Relaxed structures: amorphous SiO2/HfO2 with an oxide layer of 50% Nb and 50% Te

Each slab has the added oxide between SiO2 below and HfO2 above. Learned potentials melted, quenched and relaxed it. DFT then relaxed only its middle, for up to 12 steps.

A slab (Hf24Nb4O114Si24Te4), relaxed in r2SCAN:
170
Lattice="10.5 0 0 0 10.5 0 0 0 30" pbc="T T F"
O 9.397 2.346 5.219
O 8.346 4.826 5.226
O 0.727 4.237 5.252
Si 9.644 3.925 5.62
O 1.41 1.772 5.688
O 10.32 10.194 5.709
O 6.551 6.678 5.832
O 3.377 3.662 5.896
Si 10.37 1.303 6.005
Si 1.814 3.294 6.099
O 2.364 9.515 6.213
Si 7.235 5.285 6.342
O 4.699 8.564 6.438
O 6.019 4.172 6.487
Si 0.819 9.331 6.664
O 4.219 6.012 6.757
Si 5.361 7.169 6.824
Si 4.443 4.417 6.88
O 0.429 7.787 6.993
O 9.6 4.135 7.207
Si 3.451 9.07 7.342
O 9.992 1.498 7.586
O 1.483 3.366 7.697
O 7.773 5.666 7.852
O 2.749 7.837 8.179
O 0.869 9.965 8.164
Si 0.24 4.218 8.326
Si 1.226 7.245 8.341
O 4.053 10.207 8.345
O 4.112 3.984 8.404
O 0.948 5.666 8.437
O 5.928 7.349 8.352
Si 10.428 0.563 8.839
Si 7.092 6.475 9.099
O 9.017 10.485 9.413
Si 4.786 0.195 9.687
O 4.542 1.774 9.694
O 6.371 10.368 9.693
Si 3.846 3.207 9.786
O 10.296 3.691 9.774
O 0.758 7.823 9.759
O 8.153 7.318 10.002
O 0.665 1.243 10.088
O 6.414 5.465 10.149
O 2.315 3.183 10.246
Si 7.785 0.093 10.457
Si 0.83 2.755 10.626
O 4.074 9.963 10.927
O 4.489 3.976 11.021
O 7.749 1.579 11.149
Si 1.058 7.869 11.328
Si 5.678 4.925 11.465
Si 8.488 7.848 11.527
O 8.021 9.409 11.56
O 2.195 6.762 11.786
O 1.651 9.307 11.804
O 10.063 7.698 11.923
O 0.5 2.916 12.181
Si 3.174 9.722 12.225
O 6.73 3.94 12.266
O 4.899 6.115 12.275
Si 6.941 2.303 12.37
O 5.512 1.558 12.496
O 7.692 6.958 12.647
Si 3.53 6.844 12.765
O 3.787 8.428 13.004
O 3.02 0.556 13.147
O 7.861 2.053 13.701
Si 1.075 2.993 13.697
O 2.683 3.048 13.771
Te 4.287 1.693 14.108
O 3.112 6.178 14.185
O 0.685 4.458 14.384
Te 8.046 6.289 14.462
O 0.299 1.907 14.583
O 9.63 7.207 14.644
O 4.939 10.404 14.729
O 9.61 10.177 15.01
Nb 8.958 1.563 15.14
Te 0.393 8.858 15.217
O 6.826 7.418 15.281
Nb 2.068 5.22 15.408
O 4.292 7.947 16.139
O 3.468 1.382 16.208
O 8.873 3.096 16.22
O 1.902 9.686 16.219
Nb 3.834 9.879 16.175
O 5.942 3.121 16.443
O 3.015 4.113 16.424
O 7.8 0.894 16.501
O 1.194 6.379 16.591
O 10.183 8.425 16.93
Te 5.854 7.495 17.156
O 5.78 5.664 17.277
O 9.09 5.882 17.291
Si 10.336 6.858 17.418
Nb 7.407 2.558 17.48
Hf 4.248 2.796 17.513
O 4.78 9.997 17.72
O 5.845 1.796 18.506
O 7.364 4.108 18.93
O 4.154 4.141 19.029
O 0.032 6.918 19.03
O 4.599 7.157 18.991
O 3.454 1.698 19.106
O 8.208 1.768 19.094
O 0.144 4.222 19.204
O 0.331 1.486 19.338
Hf 9.058 5.328 19.444
O 7.376 6.73 19.389
O 7.351 9.736 19.427
Hf 5.707 5.408 19.467
Hf 5.44 0.017 19.632
Hf 2.009 0.399 19.629
O 0.581 9.467 19.704
Hf 9.243 0.114 19.802
O 3.498 9.589 19.975
Hf 0.347 3.02 20.738
Hf 7.362 2.744 20.791
Hf 3.827 2.957 20.808
Hf 0.274 7.816 20.847
Hf 3.982 7.823 20.81
Hf 7.36 8.087 20.863
O 5.703 3.928 20.989
O 2.144 3.856 21.067
O 8.95 3.925 21.053
O 5.623 9.082 21.116
O 5.611 1.352 21.178
O 9.2 6.539 21.24
O 2.125 7.059 21.221
O 9.109 9.084 21.153
O 2.145 1.271 21.328
O 9.056 1.318 21.349
O 5.576 6.531 21.291
O 0.363 2.518 22.946
O 3.869 2.514 22.944
O 7.369 2.516 22.945
O 0.361 7.77 22.958
O 3.868 7.766 22.956
O 7.37 7.768 22.957
O 3.871 5.241 23.148
O 7.372 5.241 23.149
O 0.37 10.49 23.144
O 3.87 10.487 23.141
O 7.371 10.488 23.144
O 0.371 5.243 23.152
Hf 2.12 1.103 23.427
Hf 5.622 1.103 23.427
Hf 9.12 1.106 23.43
Hf 2.121 6.356 23.441
Hf 5.623 6.354 23.441
Hf 9.12 6.359 23.444
Hf 0.371 3.767 24.533
Hf 3.871 3.765 24.53
Hf 7.372 3.765 24.532
Hf 0.37 9.023 24.54
Hf 3.871 9.021 24.536
Hf 7.371 9.02 24.539
O 2.12 2.473 24.898
O 5.62 2.472 24.899
O 9.119 2.473 24.904
O 2.118 7.726 24.911
O 5.62 7.725 24.913
O 9.118 7.727 24.919
O 2.124 4.913 24.964
O 5.621 4.912 24.963
O 9.122 4.914 24.965
O 2.122 10.168 24.958
O 5.619 10.168 24.959
O 9.121 10.17 24.961

A slab (Hf24Nb4O114Si24Te4), relaxed in r2SCAN:
170
Lattice="10.5 0 0 0 10.5 0 0 0 30" pbc="T T F"
O 9.19 0.723 5.24
O 6.332 1.3 5.219
O 3.861 0.31 5.383
O 1.359 10.039 5.466
O 3.289 8.157 5.646
O 3.444 5.372 5.799
Si 7.74 1.018 5.994
Si 2.856 9.693 6.029
Si 10.483 0.13 6.111
Si 4.929 1.329 6.073
O 4.402 2.863 6.153
Si 3.821 6.833 6.426
O 5.456 6.79 6.443
Si 3.469 4.04 6.749
O 7.414 4.981 6.712
O 1.947 3.514 6.798
O 8.003 7.577 6.809
O 7.447 10.14 6.776
O 9.841 3.925 6.947
O 0.426 1.409 6.981
O 7.867 2.301 6.98
O 9.927 9.384 6.985
Si 6.879 6.454 7.137
Si 0.567 2.962 7.373
Si 8.284 3.799 7.408
Si 8.409 9.022 7.414
O 5.157 0.792 7.607
O 3.045 9.826 7.659
O 3.082 6.84 7.904
O 3.98 4.497 8.254
O 5.314 8.679 8.427
Si 4.472 10.071 8.432
O 6.716 6.516 8.757
O 0.556 2.949 8.991
O 8.104 3.951 9
O 8.279 9.181 9.006
Si 3.351 5.812 9.108
Si 5.715 7.518 9.538
O 1.957 5.62 9.908
O 4.459 6.596 10.039
O 4.202 10.381 9.975
O 2.651 1.923 10.365
Si 1.108 2.441 10.442
Si 8.345 4.428 10.501
Si 7.731 9.371 10.491
O 7.296 0.429 10.584
O 9.825 5.108 10.679
O 6.49 8.338 10.691
Si 3.919 1.127 10.966
O 5.251 2.06 10.976
O 0.123 1.329 11.094
Si 0.786 5.849 11.06
O 0.416 7.484 11.104
O 7.802 3.007 11.341
O 7.318 5.398 11.261
Si 6.775 1.692 11.437
O 1.149 3.669 11.524
O 8.823 9.012 11.605
Si 10.212 8.449 12.218
O 3.638 0.403 12.411
O 1.439 5.761 12.562
O 0.601 9.8 12.6
Si 0.101 0.889 12.692
Te 3.324 8.997 12.726
O 5.052 8.321 12.898
O 6.662 1.268 12.992
Nb 7.046 4.6 13.054
O 9.126 0.856 13.324
O 5.353 4.47 13.286
O 0.956 1.986 13.522
Te 1.377 4.003 13.485
O 9.929 7.625 13.583
O 7.709 6.04 14.027
Si 7.878 1.586 14.053
O 7.966 3.203 14.057
O 10.269 4.737 14.247
Te 6.64 8.343 14.237
O 2.955 9.079 14.517
Nb 9.513 6.456 15.058
O 5.71 9.739 15.137
O 5.627 7.195 15.364
O 7.599 1.067 15.53
O 8.164 7.89 15.747
O 0.446 6.778 16.162
Hf 4.015 8.594 16.215
O 10.301 0.339 16.285
O 3.282 6.644 16.375
O 8.543 5.558 16.637
O 4.074 0.264 16.839
Hf 6.183 0.519 16.828
O 2.077 2.147 16.784
Te 7.846 3.641 16.95
O 9.652 3.041 17.05
Hf 6.913 6.891 17.111
O 5.834 2.408 17.254
O 2.42 8.737 17.396
Nb 0.25 1.501 17.454
Nb 1.861 6.794 17.548
O 5.708 8.674 17.509
O 6.253 5.061 17.624
Si 3.05 1.232 17.678
O 1.837 0.451 18.51
O 7.151 0.245 18.572
O 1.48 5.318 18.643
O 3.955 1.93 18.882
O 7.641 3.179 18.892
Hf 5.469 3.629 18.982
O 3.528 7.216 19.039
O 7.444 7.469 18.96
O 0.775 7.799 19.022
O 9.832 0.904 19.165
O 1.004 3.025 19.262
O 3.689 4.446 19.422
Hf 2.371 9.055 19.518
Hf 6.148 9.104 19.54
O 4.269 9.797 19.528
Si 2.122 4.069 19.849
Hf 7.727 1.541 20.252
O 5.918 5.289 20.333
O 9.331 5.359 20.313
Hf 0.714 1.517 20.574
Hf 0.393 6.563 20.604
Hf 4.208 0.98 20.718
O 5.829 2.556 20.737
Hf 4.027 6.236 20.651
Hf 7.705 6.366 20.671
O 2.27 0.117 20.923
O 6.22 0.127 20.879
O 2.056 5.257 21.016
O 2.492 2.733 21.063
O 5.777 7.779 21.051
O 9.289 7.784 21.136
O 9.352 2.331 21.155
O 2.343 7.832 21.156
O 0.599 1.431 22.729
O 4.096 1.432 22.731
O 7.598 1.432 22.73
O 0.6 6.683 22.733
O 4.097 6.681 22.734
O 7.595 6.683 22.734
O 0.597 3.953 22.922
O 4.097 3.954 22.927
O 7.598 3.954 22.925
O 0.597 9.203 22.924
O 4.1 9.206 22.923
O 7.596 9.204 22.927
Hf 2.346 2.836 23.215
Hf 5.847 2.837 23.215
Hf 9.347 2.836 23.214
Hf 2.348 8.086 23.217
Hf 5.846 8.085 23.22
Hf 9.347 8.086 23.219
Hf 0.598 0.171 24.311
Hf 4.099 0.171 24.312
Hf 7.598 0.169 24.313
Hf 0.598 5.419 24.312
Hf 4.096 5.42 24.315
Hf 7.597 5.42 24.313
O 2.346 1.46 24.687
O 5.848 1.454 24.682
O 9.347 1.456 24.683
O 2.345 4.268 24.741
O 5.848 4.265 24.744
O 9.348 4.266 24.742
O 2.347 6.71 24.69
O 5.844 6.705 24.69
O 9.347 6.707 24.687
O 2.349 9.52 24.74
O 5.846 9.514 24.749
O 9.348 9.516 24.745

A slab (Hf24Nb4O114Si24Te4), relaxed in r2SCAN:
170
Lattice="10.5 0 0 0 10.5 0 0 0 30" pbc="T T F"
O 3.067 4.83 5.267
O 4.667 7.1 5.335
O 5.625 4.54 5.387
O 2.52 8.545 5.462
O 5.421 1.825 5.648
O 1.335 2.779 5.677
O 0.708 10.421 5.72
Si 4.436 5.567 5.781
O 0.04 7.7 5.797
O 4.965 9.688 5.78
O 9.241 5.176 5.907
O 7.597 3.036 6.146
Si 4.02 8.399 6.071
O 3.071 0.876 6.168
Si 1.106 8.886 6.18
Si 1.522 1.25 6.282
Si 5.995 3.208 6.252
Si 2.011 4.146 6.309
Si 4.64 0.647 6.413
Si 10.241 6.297 6.575
O 1.077 5.396 6.763
Si 8.636 4.002 6.877
O 4.352 5.691 7.402
O 9.753 3.099 7.618
O 2.792 3.655 7.662
O 3.855 8.33 7.701
O 1.115 1.322 7.827
O 5.402 3.393 7.776
O 1.316 8.785 7.806
O 5.012 0.699 7.998
O 7.817 4.798 8.033
O 9.558 6.74 7.994
Si 4.153 4.334 8.261
Si 10.461 2.067 8.636
Si 2.661 8.774 8.723
O 9.194 1.018 8.93
Si 8.626 5.834 8.963
Si 4.321 0.629 9.44
O 2.995 10.213 9.36
O 9.852 10.493 9.607
O 4.058 4.755 9.793
O 7.546 6.633 9.858
O 0.504 2.613 10.029
O 2.557 7.77 9.981
O 9.649 5.148 10.06
O 3.794 2.003 10.153
O 5.386 10.485 10.49
Si 4.348 5.055 11.348
Si 7.172 6.409 11.419
Si 0.36 2.333 11.61
O 5.873 5.483 11.557
Si 2.919 7.771 11.55
Si 3.44 2.256 11.736
Si 9.741 5.059 11.683
O 3.423 6.267 11.906
O 4.035 8.843 12.008
Si 4.924 10.188 12.009
O 10.068 1.028 12.122
O 1.885 2.268 12.128
O 6.944 7.856 12.052
O 9.979 3.554 12.186
O 4.069 3.685 12.156
O 8.35 5.659 12.237
O 0.463 5.879 12.357
O 1.627 8.127 12.468
O 4.098 0.996 12.558
O 8.712 9.524 13.135
O 6.123 10.034 13.065
Si 7.242 8.86 13.266
Si 0.885 7.025 13.389
Si 9.459 0.414 13.465
O 8.28 1.343 14.174
O 10.151 7.512 14.346
O 0.1 0.356 14.609
O 1.868 6.778 14.706
O 6.988 8.15 14.681
O 3.954 2.742 15.031
O 1.437 4.058 15.02
Te 4.842 1.067 15.455
O 4.186 5.365 15.597
Nb 7.618 1.493 15.905
O 7.501 3.398 15.86
Te 3.869 7.19 15.862
Te 2.828 3.87 16.11
Nb 0.537 7.605 16.08
O 7.86 6.254 16.274
O 7.024 10.231 16.35
O 9.492 9.008 16.449
O 1.596 9.114 16.357
Hf 0.359 0.18 16.534
Hf 7.58 8.31 16.558
O 9.194 1.397 17.03
O 1.924 1.499 17.037
O 5.776 1.791 17.055
O 2.414 6.806 17.122
Nb 7.562 4.737 17.177
O 5.304 7.543 17.185
O 10.136 6.813 17.523
O 6.04 5.074 18.034
O 7.57 2.787 18.793
O 7.603 7.741 18.764
O 0.123 10.457 18.76
O 4.366 0.088 18.921
Te 2.288 1.559 18.941
O 3.893 2.68 18.861
O 8.506 5.103 18.86
O 0.543 2.565 19.041
O 7.51 0.217 19.066
Hf 5.809 1.51 19.139
O 3.938 5.356 19.075
Hf 9.187 1.511 19.219
O 0.595 5.272 19.158
Hf 2.258 6.436 19.181
Hf 5.501 6.797 19.188
Nb 9.544 6.739 19.388
O 3.688 7.841 19.553
O 0.876 7.802 19.703
Hf 7.571 4.123 20.491
Hf 7.518 9.325 20.507
Hf 0.424 9.53 20.544
Hf 4.184 9.511 20.548
O 5.799 2.967 20.613
Hf 0.542 3.955 20.635
Hf 4.018 4.017 20.561
O 5.86 8.238 20.632
O 9.23 8.233 20.678
O 2.311 2.902 20.797
O 9.227 2.932 20.761
O 5.939 5.522 20.869
O 5.843 0.27 21.031
O 9.3 0.28 20.992
O 2.292 10.262 21.005
O 2.331 5.472 21.063
O 9.328 5.516 21.064
O 0.572 4.303 22.681
O 4.069 4.301 22.683
O 7.569 4.302 22.681
O 0.57 9.553 22.679
O 4.069 9.551 22.68
O 7.57 9.552 22.678
O 0.572 1.58 22.874
O 4.071 1.579 22.875
O 7.57 1.579 22.873
O 0.571 6.829 22.875
O 4.071 6.828 22.878
O 7.572 6.828 22.873
Hf 2.32 0.466 23.164
Hf 5.82 0.466 23.163
Hf 9.321 0.467 23.163
Hf 2.32 5.715 23.166
Hf 5.82 5.715 23.166
Hf 9.321 5.716 23.165
Hf 0.571 3.051 24.264
Hf 4.071 3.051 24.265
Hf 7.571 3.051 24.264
Hf 0.571 8.303 24.264
Hf 4.072 8.301 24.265
Hf 7.571 8.302 24.262
O 2.318 4.346 24.641
O 5.82 4.347 24.64
O 9.32 4.345 24.637
O 2.318 9.596 24.638
O 5.821 9.597 24.637
O 9.319 9.595 24.635
O 2.322 1.904 24.689
O 5.821 1.905 24.688
O 9.32 1.904 24.687
O 2.321 7.155 24.69
O 5.822 7.157 24.688
O 9.321 7.154 24.689

A slab (Hf24Nb4O114Si24Te4), relaxed in r2SCAN:
170
Lattice="10.5 0 0 0 10.5 0 0 0 30" pbc="T T F"
O 4.816 9.271 5.241
O 5.303 1.534 5.367
O 2.946 6.941 5.464
O 7.318 10.379 5.452
O 1.127 8.597 5.555
O 5.71 4.229 5.668
Si 5.718 0.02 5.814
O 1.994 0.681 5.884
O 5.503 6.865 5.949
O 0.053 6.23 6.031
Si 4.252 7.87 5.957
Si 1.434 7.113 6.15
Si 5.011 2.874 6.249
O 3.381 3.003 6.215
O 7.854 5.862 6.167
O 9.991 10.393 6.158
O 0.699 2.908 6.324
O 8.59 2.023 6.441
Si 1.025 9.971 6.383
Si 8.499 0.38 6.464
Si 6.28 5.552 6.455
Si 2.096 2.129 6.64
Si 9.253 5.872 6.999
Si 9.8 2.844 7.171
O 5.594 0.103 7.438
O 3.852 8.416 7.423
O 9.397 4.352 7.537
O 5.571 2.79 7.793
O 1.685 7.072 7.769
O 1.512 9.627 7.913
O 8.112 10.235 7.907
O 6.005 5.307 8.056
O 2.183 1.842 8.245
O 9.069 6.907 8.262
Si 2.499 8.381 8.305
O 10.091 1.973 8.508
Si 6.66 10.375 8.619
Si 5.738 3.947 8.932
O 6.198 9.004 9.309
Si 0.979 1.759 9.352
O 6.773 0.982 9.775
O 4.381 3.998 9.806
O 6.978 3.711 9.936
Si 9.106 7.28 9.855
O 2.903 8.226 9.856
O 0.928 0.353 10.143
O 9.903 8.669 10.152
O 1.134 2.916 10.469
O 9.814 6.034 10.602
O 7.651 7.396 10.606
Si 6.479 8.497 10.81
Si 10.335 10.008 10.987
O 9.064 0.542 11.144
Si 7.461 0.708 11.224
O 3.535 5.971 11.219
Si 3.553 7.575 11.198
Si 4.147 4.489 11.336
O 5.115 7.931 11.415
Si 6.988 3.588 11.557
O 6.906 9.77 11.749
Si 1.438 3.308 12.014
O 8.394 4.208 12.04
Si 9.603 5.299 12.018
O 7.046 2.03 12.07
O 3.03 3.636 12.12
O 5.611 4.312 12.074
O 0.508 4.593 12.373
O 2.688 8.116 12.437
O 0.401 9.725 12.472
O 1.157 2.154 13.092
O 9.14 6.383 13.142
Nb 1.777 8.877 13.932
Te 10.315 1.058 14.062
O 1.316 0.103 14.689
Si 8.689 6.016 14.65
O 0.498 7.844 14.695
O 7.339 5.09 14.842
O 9.174 10.019 15.017
O 9.736 4.843 15.202
O 3.116 8.642 15.199
O 8.473 7.352 15.543
Te 8.349 3.538 15.612
O 10.307 2.09 15.761
O 6.482 1.086 16.136
O 2.649 2.063 16.188
Te 3.117 4.064 16.232
Te 9.694 8.675 16.188
O 3.471 6.095 16.518
Nb 3.319 7.824 17.035
Nb 6.441 10.245 17.217
Nb 1.202 1.852 17.324
O 1.555 4.098 17.344
O 4.871 9.177 17.295
O 4.514 3.729 17.414
O 8.264 3.985 17.359
O 8.095 9.302 17.379
O 1.026 0.082 17.534
O 1.65 8.109 17.614
O 2.334 2.149 18.913
O 10.226 2.625 18.937
O 3.776 7.482 18.948
O 6.409 0.168 19.093
O 6.637 2.795 19.229
O 6.64 5.319 19.242
O 9.918 7.998 19.179
O 10.096 5.192 19.338
Hf 1.088 9.318 19.317
Hf 8.332 4.005 19.443
Hf 5.011 4.066 19.369
O 6.58 8.111 19.377
O 3.047 10.114 19.416
O 9.889 10.485 19.423
O 3.09 4.923 19.452
Hf 1.279 4 19.565
Hf 4.817 9.105 19.722
Hf 8.322 9.145 19.686
O 4.609 2.501 20.645
O 1.48 7.743 20.61
Hf 2.957 1.253 20.706
Hf 10.119 6.633 20.748
Hf 6.522 1.477 20.77
Hf 10.09 1.454 20.775
Hf 3.132 6.507 20.755
Hf 6.601 6.623 20.817
O 8.392 2.56 20.927
O 1.292 2.6 21.091
O 8.371 7.764 21.14
O 1.237 0.008 21.172
O 8.094 0.023 21.208
O 4.867 0.052 21.223
O 4.917 5.243 21.188
O 1.306 5.31 21.25
O 8.303 5.254 21.191
O 4.771 7.785 21.209
O 3.05 1.174 22.881
O 6.546 1.171 22.882
O 10.05 1.17 22.887
O 3.052 6.424 22.889
O 6.547 6.42 22.891
O 10.047 6.42 22.891
O 3.045 3.897 23.083
O 6.546 3.896 23.082
O 10.05 3.893 23.082
O 3.046 9.148 23.086
O 6.548 9.143 23.081
O 10.047 9.144 23.078
Hf 1.297 5.009 23.375
Hf 4.796 5.011 23.376
Hf 8.299 5.01 23.373
Hf 1.296 10.26 23.368
Hf 4.799 10.258 23.369
Hf 8.297 10.259 23.368
Hf 3.047 2.421 24.468
Hf 6.545 2.423 24.466
Hf 10.048 2.424 24.469
Hf 3.047 7.674 24.473
Hf 6.548 7.672 24.473
Hf 10.048 7.676 24.47
O 1.305 1.128 24.841
O 4.799 1.128 24.84
O 8.29 1.131 24.838
O 1.304 6.381 24.845
O 8.299 6.38 24.846
O 1.295 3.568 24.901
O 4.793 3.568 24.897
O 8.299 3.57 24.893
O 4.798 6.377 24.85
O 1.293 8.821 24.895
O 4.799 8.818 24.894
O 8.298 8.821 24.894

A slab (Hf24Nb4O114Si24Te4), relaxed in r2SCAN:
170
Lattice="10.5 0 0 0 10.5 0 0 0 30" pbc="T T F"
O 3.835 1.949 5.332
O 5.42 7.312 5.33
O 4.566 9.791 5.414
O 7.179 9.641 5.492
O 4.214 4.76 5.579
O 2.009 0.063 5.765
O 0.617 8.298 5.822
O 9.753 10.49 5.824
O 2.869 7.014 5.869
Si 5.799 8.831 5.897
Si 3.579 0.453 5.975
O 0.619 5.64 5.958
Si 4.319 6.324 6.074
O 7.817 1.751 6.181
Si 3.627 3.347 6.178
Si 8.202 0.136 6.304
Si 0.658 9.84 6.32
O 2.006 3.444 6.355
Si 1.352 7.005 6.418
O 9.778 3.491 6.466
Si 0.667 4.243 6.788
Si 8.435 2.931 7.166
O 5.976 8.555 7.49
O 3.978 0.544 7.553
O 4.425 3.103 7.573
O 7.401 4.099 7.689
O 4.625 6.351 7.677
O 0.725 9.852 7.929
O 8.092 10.269 7.898
O 1.272 7.04 8.051
Si 4.677 1.736 8.412
O 0.771 4.534 8.386
O 8.822 2.155 8.533
Si 5.634 7.336 8.503
O 6.238 1.427 8.736
Si 7.788 0.97 8.947
O 6.863 6.361 8.952
Si 7.223 4.827 9.152
Si 1.307 5.842 9.155
O 2.92 9.507 9.354
Si 1.407 10.088 9.388
O 1.302 1.202 9.602
O 4.893 7.809 9.839
O 3.996 1.812 9.881
O 2.659 5.257 9.865
O 8.588 4.934 9.971
O 6.218 4.069 10.171
O 0.422 6.412 10.37
O 8.139 0.61 10.473
O 10.499 3.453 10.461
Si 3.964 8.946 10.469
Si 0.891 2.171 10.817
O 0.812 9.43 10.773
O 4.971 10.135 10.931
Si 9.258 4.16 11.184
Si 4.467 1.144 11.308
Si 2.72 4.472 11.295
O 2.168 2.95 11.42
Si 5.719 3.722 11.676
O 3.036 8.365 11.68
O 10.4 1.313 11.8
Si 8.758 1.354 11.776
O 5.678 2.104 11.821
O 8.364 2.951 11.799
O 4.238 4.387 11.751
Si 0.503 6.174 11.974
Si 1.527 8.863 12.145
O 9.744 5.207 12.338
O 1.868 5.371 12.352
O 7.09 8.421 12.442
O 3.403 0.957 12.486
O 0.597 7.617 12.67
O 6.348 4.367 13.041
O 8.198 0.663 13.099
O 1.744 9.774 13.46
Nb 7.041 9.668 13.611
O 5.248 10.26 13.993
Nb 3.378 0.041 14.303
Te 5.042 5.013 14.397
Te 0.003 2.3 14.693
O 6.03 6.488 14.847
O 7.93 9.137 15.147
O 3.18 1.51 15.434
O 3.407 9.164 15.595
O 0.581 0.911 15.744
O 9 2.871 15.678
O 1.014 3.571 15.693
O 3.445 6.587 15.829
O 5.755 4.139 15.925
Te 1.787 7.401 15.896
O 8.596 5.435 16.287
Te 7.305 2.016 16.797
Hf 6.767 5.759 16.809
O 0.869 6.054 16.919
O 6.611 7.746 16.946
O 8.396 0.521 17.074
Nb 2.052 1.834 17.107
Hf 10.042 4.441 17.111
Nb 7.956 9.098 17.117
Hf 4.513 8.174 17.222
O 5.687 9.93 17.283
O 9.486 8.178 17.439
O 2.164 8.065 17.666
O 2.21 0.239 17.907
O 8.225 3.161 18.03
O 0.469 2.676 18.069
O 4.894 6.341 18.065
O 3.132 2.701 18.294
O 6.282 1.75 18.501
O 7.253 5.619 18.752
Hf 0.44 7.369 18.844
O 10.024 5.52 18.882
O 4.215 8.817 19.12
O 7.608 9.396 19.085
O 0.272 9.49 19.279
Hf 5.642 10.343 19.259
Hf 2.361 9.711 19.719
Hf 5.487 5.845 19.926
O 3.967 0.685 20.047
Hf 7.582 2.472 20.019
O 9.168 1.122 20.14
Hf 0.196 2.481 20.081
O 4.3 4.299 20.219
Hf 8.527 5.734 20.317
O 9.425 7.55 20.3
Hf 3.394 2.66 20.362
O 1.756 7.803 20.391
Hf 9.159 9.57 20.389
O 9.188 3.749 20.453
O 1.51 0.911 20.628
O 1.653 3.745 20.613
O 6.725 0.758 20.729
O 6.791 4.273 20.682
O 6.75 7.233 20.69
O 0.027 2.393 22.262
O 5.273 2.409 22.261
O 0.031 5.896 22.264
O 5.276 5.899 22.262
O 0.024 9.402 22.257
O 5.274 9.396 22.254
O 2.551 9.401 22.449
O 2.551 2.403 22.461
O 7.801 2.402 22.456
O 2.554 5.9 22.457
O 7.806 5.896 22.451
O 7.798 9.398 22.46
Hf 1.436 0.65 22.743
Hf 6.689 0.65 22.743
Hf 1.438 4.151 22.748
Hf 6.685 4.151 22.746
Hf 6.687 7.645 22.742
Hf 1.438 7.651 22.741
Hf 4.022 2.402 23.847
Hf 9.272 2.398 23.845
Hf 4.024 5.901 23.847
Hf 9.271 5.896 23.844
Hf 4.022 9.4 23.837
Hf 9.274 9.397 23.842
O 0.065 0.645 24.216
O 5.314 0.652 24.209
O 0.065 4.146 24.218
O 5.316 4.153 24.221
O 0.066 7.653 24.211
O 5.316 7.651 24.214
O 2.875 0.649 24.268
O 8.125 0.651 24.27
O 2.874 4.154 24.278
O 8.124 4.151 24.273
O 8.125 7.643 24.27
O 2.875 7.654 24.268
